Relaxed surfaces of Lu2TlC (P63/mmc)

Miller indices refer to the conventional cell with roughly a = 3.5 Å, c = 16.0 Å. A slab's termination, or an adsorbate's site, needn't be the most stable one. Unless it was free, the lattice is the bulk crystal's, which may come from another functional.

A (0001) slab (2 C, 4 Lu and 2 Tl atoms), relaxed in r2SCAN with the first 4 atoms held:
8
Lattice="3.5106 0 0 -1.7553 3.0402 0 0 0 28.3389" pbc="T T F"
Tl 0 2.027 6.372
Lu 1.755 1.013 9.031
C 0 0 10.304
Lu 0 2.027 11.601
Tl 1.755 1.013 14.177
Lu 0 2.027 16.708
C 0 0 18.136
Lu 1.755 1.013 19.277

A (0001) slab with O added as an adsorbate (6 C, 12 Lu, 1 O and 6 Tl atoms), relaxed in r2SCAN with the first 12 atoms held:
25
Lattice="0 6.0805 0 -5.2659 3.0402 0 0 0 28.3389" pbc="T T F"
Tl -3.511 2.027 6.372
Tl 0 2.027 6.372
Tl -1.755 5.067 6.372
Lu -1.755 1.013 9.031
Lu -3.511 4.054 9.031
Lu 0 4.054 9.031
C 0 0 10.304
C -1.755 3.04 10.304
C -3.511 6.08 10.304
Lu -3.511 2.027 11.601
Lu 0 2.027 11.601
Lu -1.755 5.067 11.601
Tl -1.73 0.999 14.206
Tl -0.025 4.039 14.206
Tl -3.511 4.083 14.206
Lu -3.511 2.027 16.717
Lu 0 2.027 16.849
Lu -1.755 5.067 16.849
C -5.262 3.038 18.13
C -1.759 3.038 18.13
C -3.511 6.085 18.13
Lu -1.894 1.094 19.411
Lu -3.511 3.893 19.411
Lu -5.127 7.174 19.411
O -3.511 2.027 20.448

A (0001) slab with O added as an adsorbate (6 C, 12 Lu, 1 O and 6 Tl atoms), relaxed in r2SCAN with the first 12 atoms held:
25
Lattice="0 6.0805 0 -5.2659 3.0402 0 0 0 28.3389" pbc="T T F"
Tl -3.511 2.027 6.372
Tl 0 2.027 6.372
Tl -1.755 5.067 6.372
Lu -1.755 1.013 9.031
Lu -3.511 4.054 9.031
Lu 0 4.054 9.031
C 0 0 10.304
C -1.755 3.04 10.304
C -3.511 6.08 10.304
Lu -3.511 2.027 11.601
Lu 0 2.027 11.601
Lu -1.755 5.067 11.601
Tl -1.772 1.023 14.199
Tl 0 4.035 14.199
Tl -3.494 4.063 14.199
Lu -3.488 2.014 16.775
Lu 0 2.053 16.775
Lu -1.778 5.054 16.775
C 0 0 17.842
C -1.755 3.04 18.287
C -3.511 6.08 18.287
Lu -1.614 0.932 19.372
Lu -3.652 3.972 19.372
Lu 0 4.217 19.372
O 0 0 20.53
